Relaxed structures from a DFT study of an O vacancy holding one H in amorphous In-Zn oxide (In:Zn = 2:1)

They can include metastable forms and reference structures, such as a clean host or a free molecule. Learned potentials proposed many of the starting structures, and made any amorphous part.

A periodic cell (HIn48O95Zn24, charge +1), relaxed in r2SCAN:
168
Lattice="13.0218 0 0 0 13.0218 0 0 0 13.0218" pbc="T T T"
O 2.713 1.163 0.318
O 3.76 4.819 0.293
In 12.999 7.636 0.295
O 5.218 2.145 0.374
O 2.21 7.756 0.375
Zn 9.66 6.409 0.643
O 10.83 7.977 0.635
O 2.494 11.017 0.551
In 7.17 2.643 0.933
Zn 12.83 4.749 0.882
Zn 3.291 9.35 0.861
O 0.353 12.917 0.878
In 5.802 5.938 1.048
Zn 7.249 8.83 0.993
O 10.785 4.645 1.067
O 6.484 12.338 1.121
In 3.332 2.969 1.157
O 0.981 3.291 1.303
O 5.238 9.435 1.259
O 7.842 6.964 1.397
O 11.628 10.41 1.44
In 8.455 11.853 1.447
O 10.185 0.061 1.538
H 8.575 3.494 1.834
In 2.351 12.634 1.809
O 0.332 6.425 1.981
O 8.544 9.883 2.209
In 2.38 6.952 2.342
In 12.141 12.171 2.352
In 10.549 8.962 2.473
O 4.439 6.759 2.593
O 6.761 1.808 2.853
O 6.415 4.945 2.915
O 2.672 9.021 2.89
O 3.155 3.775 3.046
In 10.408 4 2.999
In 5.795 12.911 3.102
O 3.715 0.194 3.172
In 4.816 8.911 3.279
O 1.04 11.702 3.306
Zn 9.618 0.582 3.421
In 8.057 6.574 3.565
In 1.21 3.501 3.742
O 12.37 8.626 3.682
O 8.083 12.425 3.743
O 0.969 1.437 3.767
O 12.307 4.498 3.83
O 5.685 10.799 3.817
In 4.553 4.987 3.89
O 9.82 7.712 3.928
O 6.799 8.198 3.925
O 10.396 2.227 4.04
In 12.776 6.558 4.053
O 11.327 12.783 4.086
In 7.243 3.349 4.154
O 8.867 4.763 4.161
In 1.099 9.835 4.153
In 7.758 10.231 4.217
O 1.881 6.358 4.274
Zn 12.265 1.428 4.541
Zn 2.281 0.121 4.611
O 5.352 3.485 5.32
O 9.599 10.412 5.33
O 5.657 13.001 5.304
O 4.345 8.87 5.424
O 4.76 6.205 5.549
In 11.081 8.74 5.537
Zn 7.569 0.233 5.617
O 8.02 2.165 5.701
Zn 11.076 11.762 5.704
O 1.419 4.125 5.75
O 12.421 10.399 5.832
In 4.77 11.013 5.803
Zn 4.83 1.645 5.896
O 11.742 6.642 5.909
In 2.868 7.3 5.894
O 1.393 8.71 5.889
O 2.67 11.498 5.891
In 6.19 7.873 5.958
O 2.95 1.249 6.107
In 10.087 2.395 6.219
O 12.241 2.451 6.242
O 6.896 9.914 6.245
O 7.858 6.641 6.368
In 12.562 4.634 6.601
O 10.72 0.313 6.722
Zn 9.812 6.383 6.773
Zn 2.026 2.739 6.893
O 10.436 4.419 6.983
In 4.791 4.749 7.071
In 1.099 10.361 7.186
O 9.931 8.53 7.326
In 8.618 10.417 7.326
O 8.008 12.535 7.364
Zn 2.721 12.876 7.445
Zn 12.674 0.98 7.458
Zn 7.305 2.703 7.532
O 5.802 1.492 7.672
O 3.156 6.19 7.703
O 0.809 12.427 7.815
O 5.662 7.7 8.045
O 4.867 11.156 7.978
O 3.587 3.393 8.061
O 6.565 4.434 8.111
O 9.111 2.224 8.193
O 0.408 5.136 8.419
In 7.302 6.369 8.441
O 1.097 2.152 8.523
In 9.757 0.148 8.599
O 2.451 9.408 8.645
Zn 5.824 9.537 8.646
In 6.264 12.638 8.638
O 9.381 6.189 8.868
O 12.718 10.184 8.886
O 9.929 10.995 8.88
In 9.683 4.107 8.976
In 10.961 9.095 9.029
In 3.655 7.605 9.139
O 3.513 0.079 9.204
Zn 4.774 2.12 9.151
In 2.322 4.621 9.238
O 7.226 10.685 9.203
O 11.686 0.81 9.265
In 12.941 12.175 9.771
Zn 2.324 1.439 9.945
O 12.176 7.642 9.9
In 3.571 11.021 9.913
In 12.691 2.481 10.137
In 0.881 8.931 10.153
O 11.266 4.04 10.317
In 12.729 5.678 10.322
O 4.658 9.1 10.254
O 6.206 0.918 10.35
O 4.004 5.383 10.371
O 7.275 6.924 10.488
O 1.987 7.166 10.461
O 9.012 0.047 10.578
O 8.424 3.573 10.583
Zn 9.326 7.154 10.649
O 1.587 11.027 10.656
O 3.874 2.426 10.842
O 1.09 3.925 10.826
In 8.472 10.819 10.809
Zn 7.89 1.696 10.859
O 9.797 9.035 10.868
O 0.856 0.836 11.047
Zn 7.548 5.174 11.361
Zn 6.088 8.261 11.368
O 4.633 11.774 11.624
O 11.849 11.788 11.632
Zn 4.747 4.006 11.691
O 9.411 5.694 11.935
In 4.649 0.765 11.958
In 3.195 6.444 12.053
O 11.608 2.052 12.241
In 10.102 3.646 12.194
O 13.008 9.327 12.151
O 7.108 9.712 12.224
In 10.344 0.294 12.326
O 12.772 5.878 12.355
In 10.948 9.906 12.47
In 0.753 11.304 12.539
O 5.086 7.179 12.586
O 9.359 11.331 12.635
O 8.758 1.922 12.68
O 6.477 4.406 12.727
In 0.63 1.751 12.947
Zn 5.665 10.92 13.001

A periodic cell (HIn48O95Zn24, charge +1), relaxed in HSE06:
168
Lattice="13.0218 0 0 0 13.0218 0 0 0 13.0218" pbc="T T T"
O 3.749 4.823 0.29
In 13.012 7.622 0.277
O 2.691 1.169 0.35
O 5.202 2.139 0.367
O 2.218 7.748 0.382
Zn 9.668 6.397 0.631
O 10.842 7.969 0.635
O 2.47 11.014 0.566
In 7.15 2.631 0.926
Zn 12.816 4.754 0.898
Zn 3.281 9.356 0.889
O 0.341 12.897 0.885
In 5.793 5.923 1.046
Zn 7.235 8.83 1
In 3.305 2.983 1.145
O 10.762 4.619 1.065
O 6.511 12.316 1.148
O 0.971 3.283 1.279
O 5.233 9.441 1.277
O 7.839 6.958 1.392
In 8.471 11.824 1.446
O 10.179 0.037 1.526
O 11.592 10.401 1.453
H 8.532 3.493 1.823
In 2.34 12.626 1.815
O 0.345 6.444 1.974
O 8.546 9.874 2.224
In 2.384 6.961 2.347
In 12.14 12.143 2.354
In 10.55 8.937 2.47
O 4.433 6.753 2.592
O 6.745 1.801 2.849
O 6.393 4.941 2.906
O 2.684 9.015 2.907
O 3.138 3.791 3.036
In 10.41 3.994 3
In 5.806 12.897 3.108
O 3.723 0.139 3.165
In 4.828 8.909 3.289
O 1.025 11.668 3.289
Zn 9.63 0.579 3.4
In 8.057 6.581 3.534
In 1.208 3.488 3.745
O 12.324 4.497 3.747
O 12.368 8.61 3.692
O 0.973 1.436 3.783
O 5.701 10.788 3.842
O 8.096 12.418 3.754
In 4.549 4.985 3.884
O 9.815 7.708 3.922
O 6.804 8.187 3.937
O 10.391 2.232 4.038
In 12.787 6.541 4.044
In 7.235 3.345 4.129
O 8.848 4.766 4.109
In 1.092 9.819 4.148
O 11.335 12.782 4.073
In 7.764 10.229 4.227
O 1.878 6.39 4.278
Zn 12.259 1.427 4.546
Zn 2.318 0.137 4.617
O 5.354 3.495 5.312
O 9.6 10.393 5.339
O 5.662 13.002 5.298
O 4.368 8.871 5.428
O 4.749 6.201 5.542
In 11.089 8.725 5.534
Zn 7.573 0.242 5.614
O 8.025 2.185 5.687
O 1.377 4.127 5.74
Zn 11.076 11.753 5.689
O 12.417 10.381 5.84
In 4.773 11.02 5.806
Zn 4.839 1.649 5.898
O 11.754 6.62 5.884
In 2.88 7.317 5.884
O 1.435 8.749 5.892
O 2.691 11.519 5.904
In 6.199 7.872 5.965
O 2.957 1.273 6.119
In 10.085 2.393 6.222
O 12.223 2.457 6.244
O 6.921 9.901 6.256
O 7.849 6.65 6.404
In 12.555 4.64 6.627
O 10.724 0.309 6.722
Zn 9.808 6.387 6.802
Zn 2.018 2.758 6.899
O 10.439 4.416 6.996
In 4.784 4.759 7.061
In 1.095 10.376 7.186
O 9.973 8.517 7.33
In 8.633 10.415 7.323
O 8.022 12.535 7.363
Zn 2.71 12.889 7.447
Zn 12.66 0.985 7.473
Zn 7.304 2.718 7.515
O 5.81 1.493 7.675
O 3.168 6.235 7.702
O 0.801 12.42 7.823
O 5.667 7.718 8.047
O 4.891 11.189 7.973
O 3.572 3.43 8.063
O 6.546 4.446 8.1
O 9.114 2.225 8.184
O 0.417 5.175 8.416
In 7.285 6.366 8.449
O 1.074 2.149 8.518
In 9.767 0.14 8.595
O 2.452 9.455 8.65
Zn 5.835 9.565 8.633
In 6.295 12.644 8.631
O 9.361 6.165 8.876
O 12.725 10.187 8.9
O 9.936 10.982 8.863
In 9.684 4.095 8.981
In 10.981 9.094 9.031
Zn 4.754 2.11 9.133
In 3.649 7.668 9.114
O 3.488 0.082 9.213
In 2.325 4.671 9.236
O 7.247 10.696 9.209
O 11.688 0.798 9.279
In 12.949 12.177 9.78
Zn 2.306 1.457 9.949
O 12.203 7.642 9.897
In 3.571 11.045 9.924
In 12.691 2.477 10.145
In 0.886 8.945 10.159
O 4.668 9.13 10.238
O 6.211 0.897 10.344
O 11.265 4.025 10.313
In 12.71 5.666 10.319
O 3.985 5.381 10.388
O 7.271 6.913 10.485
O 2.042 7.232 10.471
O 9.034 0.033 10.572
O 8.433 3.559 10.581
Zn 9.309 7.147 10.647
O 1.586 11.038 10.669
O 3.877 2.411 10.835
O 1.08 3.944 10.782
In 8.487 10.804 10.806
Zn 7.899 1.675 10.858
O 9.816 9.032 10.863
O 0.843 0.858 11.06
Zn 7.553 5.159 11.368
Zn 6.084 8.262 11.361
O 4.609 11.79 11.649
O 11.857 11.781 11.64
Zn 4.722 4.007 11.693
In 4.652 0.774 11.945
O 9.414 5.677 11.93
In 3.22 6.467 12.053
O 11.593 2.039 12.247
In 10.089 3.625 12.194
O 13.007 9.324 12.164
O 7.108 9.713 12.225
In 10.341 0.281 12.323
O 12.772 5.873 12.348
In 10.955 9.9 12.476
In 0.751 11.295 12.543
O 5.102 7.178 12.596
O 9.365 11.316 12.626
O 8.748 1.914 12.682
O 6.462 4.401 12.725
In 0.608 1.727 12.969
Zn 5.675 10.928 13.005

A periodic cell (HIn48O95Zn24, charge +1), relaxed in r2SCAN:
168
Lattice="13.0218 0 0 0 13.0218 0 0 0 13.0218" pbc="T T T"
Zn 5.682 10.761 0.112
O 3.708 4.739 0.192
O 2.648 1.09 0.293
In 0.156 7.697 0.438
O 2.249 7.554 0.475
O 10.097 8.254 0.482
Zn 10.39 6.32 0.553
Zn 8.052 8.607 0.614
O 2.298 10.919 0.648
O 5.097 1.919 0.667
Zn 12.856 4.694 0.775
In 5.672 5.876 0.925
O 0.287 12.898 0.92
In 6.961 2.708 0.956
Zn 3.098 9.27 0.988
In 3.207 2.955 1.123
O 10.831 4.403 1.127
O 0.98 3.245 1.163
O 6.56 12.188 1.202
O 7.517 6.875 1.274
O 4.968 9.4 1.254
O 11.491 10.557 1.4
O 10.127 0.128 1.51
In 8.546 11.733 1.576
H 12.825 8.717 1.778
In 2.332 12.609 1.798
O 0.387 6.123 2.062
In 10.711 8.899 2.418
O 8.707 9.744 2.363
In 12.053 12.237 2.405
O 6.207 4.312 2.466
In 2.404 6.696 2.453
O 4.508 6.648 2.627
O 7.507 1.732 2.75
O 3 4.07 2.919
O 10.345 6.769 2.887
O 2.628 8.842 2.999
In 5.819 12.731 3.09
O 3.738 0.12 3.167
Zn 9.394 0.953 3.189
In 10.525 4.348 3.187
In 8.21 6.645 3.195
In 4.889 8.783 3.219
O 1.008 11.771 3.365
O 1.001 1.574 3.816
In 4.667 4.85 3.831
O 5.71 10.672 3.834
O 8.096 12.318 3.78
In 1.255 3.641 3.94
O 12.213 8.769 3.911
O 10.389 2.445 4.029
O 8.638 4.795 3.955
In 12.627 6.668 4.01
O 6.962 8.099 3.978
O 11.168 12.982 4.04
In 7.258 3.255 4.151
O 12.339 4.566 4.232
In 1.171 9.885 4.186
In 7.797 10.18 4.277
Zn 12.226 1.554 4.449
O 1.718 6.372 4.397
Zn 2.261 0.13 4.601
O 5.382 3.391 5.25
O 5.705 12.974 5.236
O 4.391 8.774 5.389
O 9.669 10.327 5.374
O 4.787 6.115 5.486
Zn 7.631 0.17 5.605
Zn 10.966 11.851 5.573
O 8.031 2.121 5.719
In 4.795 10.926 5.776
Zn 4.873 1.579 5.916
O 1.533 4.115 5.938
O 11.618 6.801 5.927
In 2.836 7.321 5.877
In 11.375 8.933 5.887
O 12.509 10.683 5.889
O 2.696 11.453 5.864
In 6.236 7.771 5.964
O 1.332 8.767 5.953
O 2.996 1.17 6.129
In 10.108 2.396 6.22
O 12.285 2.419 6.267
O 6.915 9.856 6.275
O 7.915 6.672 6.53
In 12.568 4.641 6.58
O 10.68 0.315 6.745
Zn 9.848 6.489 6.9
Zn 2.074 2.616 6.951
O 10.443 4.436 6.958
In 4.756 4.772 7.078
In 1.158 10.468 7.232
Zn 12.604 0.881 7.384
O 9.956 8.625 7.437
In 8.608 10.429 7.378
O 7.997 12.529 7.39
Zn 7.307 2.702 7.539
Zn 2.88 12.79 7.475
O 5.807 1.47 7.691
O 3.111 6.215 7.661
O 4.843 11.171 7.91
O 0.914 12.559 7.89
O 3.656 3.371 8.072
O 6.54 4.423 8.101
O 5.624 7.661 8.054
O 9.12 2.252 8.188
O 0.287 5.176 8.439
In 7.289 6.349 8.526
In 9.743 0.205 8.648
Zn 5.762 9.526 8.6
O 1.254 2.409 8.716
O 2.445 9.457 8.694
In 6.23 12.631 8.661
O 9.4 6.2 8.943
O 12.7 10.294 8.876
In 9.716 4.125 8.967
O 9.86 11.078 8.976
In 10.939 9.213 9.146
O 11.719 0.89 9.22
Zn 4.821 2.156 9.2
In 2.183 4.533 9.151
In 3.617 7.561 9.165
O 7.147 10.693 9.226
O 3.565 0.011 9.281
O 12.182 7.704 9.817
In 12.955 12.257 9.814
Zn 2.374 1.377 9.981
In 0.851 9 10.143
In 3.564 10.986 10.054
In 12.696 2.573 10.161
O 3.879 5.376 10.243
O 4.647 9.089 10.241
O 6.173 0.931 10.396
O 11.254 4.093 10.362
In 12.668 5.789 10.387
O 1.904 7.222 10.498
O 8.975 0.153 10.63
O 8.431 3.596 10.558
O 7.263 6.906 10.554
Zn 9.3 7.138 10.739
O 1.556 11.075 10.738
O 9.704 9.049 10.842
In 8.393 10.849 10.825
Zn 7.831 1.771 10.92
O 3.875 2.384 10.904
O 0.996 4.185 10.945
O 0.827 0.906 11.022
Zn 7.569 5.165 11.427
Zn 6.029 8.25 11.422
Zn 4.671 4.053 11.534
O 11.786 11.823 11.616
O 4.661 11.715 11.75
In 4.633 0.719 12.043
In 3.082 6.351 11.993
O 9.395 5.679 12.057
O 12.905 9.292 12.086
O 11.539 2.02 12.195
In 10.059 3.623 12.201
O 7.146 9.633 12.253
In 10.267 0.302 12.362
O 4.967 7.074 12.441
In 10.879 9.935 12.433
O 12.308 6.099 12.504
O 6.356 4.286 12.586
In 0.607 11.239 12.607
O 9.274 11.354 12.646
O 8.629 2.093 12.804
In 0.541 1.673 12.947

A periodic cell (HIn48O95Zn24, charge +1), relaxed in HSE06:
168
Lattice="13.0218 0 0 0 13.0218 0 0 0 13.0218" pbc="T T T"
Zn 5.687 10.758 0.11
O 3.688 4.749 0.199
O 2.635 1.096 0.326
In 0.163 7.697 0.422
Zn 10.394 6.315 0.541
O 2.246 7.564 0.479
O 10.086 8.253 0.473
O 5.094 1.942 0.63
Zn 8.049 8.608 0.621
O 2.267 10.92 0.657
Zn 12.851 4.706 0.796
In 5.662 5.875 0.931
O 0.269 12.888 0.919
In 6.951 2.725 0.95
Zn 3.093 9.287 1.009
In 3.191 2.962 1.119
O 0.976 3.246 1.132
O 10.83 4.4 1.136
O 6.563 12.172 1.228
O 7.492 6.882 1.284
O 4.957 9.426 1.289
O 11.472 10.545 1.406
O 10.12 0.111 1.489
In 8.548 11.728 1.58
H 12.793 8.699 1.762
In 2.307 12.603 1.799
O 0.397 6.142 2.071
In 10.711 8.879 2.405
O 8.717 9.749 2.376
In 12.048 12.215 2.401
O 6.192 4.325 2.47
In 2.394 6.737 2.459
O 4.485 6.639 2.629
O 7.585 1.809 2.72
O 3.011 3.998 2.949
O 10.323 6.78 2.876
O 2.625 8.849 3.013
Zn 9.412 0.993 3.142
In 5.789 12.643 3.103
O 3.729 0.057 3.157
In 10.528 4.355 3.191
In 8.206 6.646 3.182
In 4.895 8.765 3.229
O 0.987 11.747 3.356
O 1.002 1.573 3.825
In 4.656 4.84 3.829
O 8.071 12.308 3.765
O 8.641 4.805 3.934
O 12.212 8.755 3.905
O 5.709 10.636 3.871
O 10.408 2.46 4.034
In 1.259 3.626 3.957
In 12.647 6.663 4.025
O 6.97 8.088 3.986
O 11.17 12.98 4.02
In 7.267 3.27 4.143
O 12.35 4.571 4.216
In 1.153 9.875 4.18
In 7.804 10.174 4.284
Zn 12.225 1.55 4.45
O 1.732 6.388 4.4
Zn 2.285 0.135 4.606
O 5.401 3.393 5.236
O 5.699 12.968 5.22
O 4.406 8.761 5.393
O 9.667 10.327 5.378
O 4.789 6.102 5.48
Zn 7.624 0.177 5.59
Zn 10.972 11.853 5.561
O 8.042 2.13 5.703
In 4.787 10.913 5.79
Zn 4.883 1.581 5.905
O 1.513 4.114 5.939
O 11.613 6.81 5.912
In 2.847 7.331 5.872
O 1.366 8.79 5.944
In 11.355 8.93 5.869
O 12.499 10.658 5.898
O 2.707 11.461 5.883
In 6.247 7.77 5.97
O 3.005 1.183 6.138
In 10.112 2.391 6.218
O 12.28 2.413 6.273
O 6.943 9.841 6.28
O 7.916 6.68 6.543
In 12.57 4.62 6.595
O 10.681 0.314 6.745
Zn 9.853 6.484 6.907
Zn 2.086 2.631 6.963
O 10.46 4.423 6.969
In 4.753 4.792 7.081
In 1.151 10.469 7.231
Zn 12.593 0.879 7.4
O 9.977 8.636 7.442
In 8.62 10.433 7.376
O 8.006 12.527 7.38
Zn 7.307 2.709 7.517
Zn 2.87 12.793 7.476
O 5.813 1.468 7.688
O 3.131 6.254 7.659
O 4.875 11.191 7.896
O 0.902 12.545 7.895
O 3.653 3.403 8.077
O 6.535 4.438 8.081
O 5.638 7.674 8.056
O 9.124 2.252 8.175
O 0.301 5.191 8.433
In 7.288 6.348 8.521
In 9.748 0.201 8.643
Zn 5.775 9.545 8.599
In 6.255 12.634 8.648
O 1.252 2.413 8.724
O 2.439 9.489 8.698
O 9.393 6.178 8.939
O 12.703 10.292 8.889
In 9.716 4.112 8.968
O 9.862 11.074 8.967
In 3.605 7.605 9.149
In 10.952 9.211 9.145
O 11.722 0.878 9.232
Zn 4.815 2.146 9.185
In 2.178 4.542 9.167
O 7.162 10.71 9.235
O 3.542 13.017 9.287
O 12.198 7.699 9.82
In 12.958 12.253 9.82
Zn 2.364 1.374 9.992
In 0.85 9.008 10.149
In 3.555 10.998 10.074
In 12.697 2.566 10.166
O 4.649 9.11 10.228
O 3.849 5.371 10.264
O 6.182 0.911 10.384
O 11.251 4.074 10.354
In 12.643 5.776 10.378
O 8.433 3.588 10.545
O 7.265 6.892 10.542
O 1.953 7.282 10.512
O 8.999 0.151 10.627
Zn 9.292 7.13 10.731
O 1.548 11.078 10.749
O 9.722 9.048 10.834
In 8.409 10.833 10.821
Zn 7.842 1.757 10.92
O 3.884 2.366 10.895
O 0.971 4.192 10.924
O 0.814 0.915 11.035
Zn 7.575 5.149 11.426
Zn 6.029 8.24 11.406
Zn 4.642 4.049 11.554
O 11.787 11.816 11.619
O 4.636 11.728 11.77
In 4.646 0.724 12.034
In 3.102 6.38 11.998
O 9.403 5.661 12.05
O 12.895 9.296 12.087
O 11.528 2.012 12.204
In 10.056 3.61 12.203
O 7.144 9.628 12.247
In 10.278 0.285 12.352
In 10.875 9.931 12.442
O 12.316 6.105 12.501
O 4.973 7.084 12.458
O 6.346 4.302 12.592
In 0.596 11.233 12.605
O 9.27 11.345 12.64
O 8.613 2.115 12.798
In 0.529 1.661 12.96
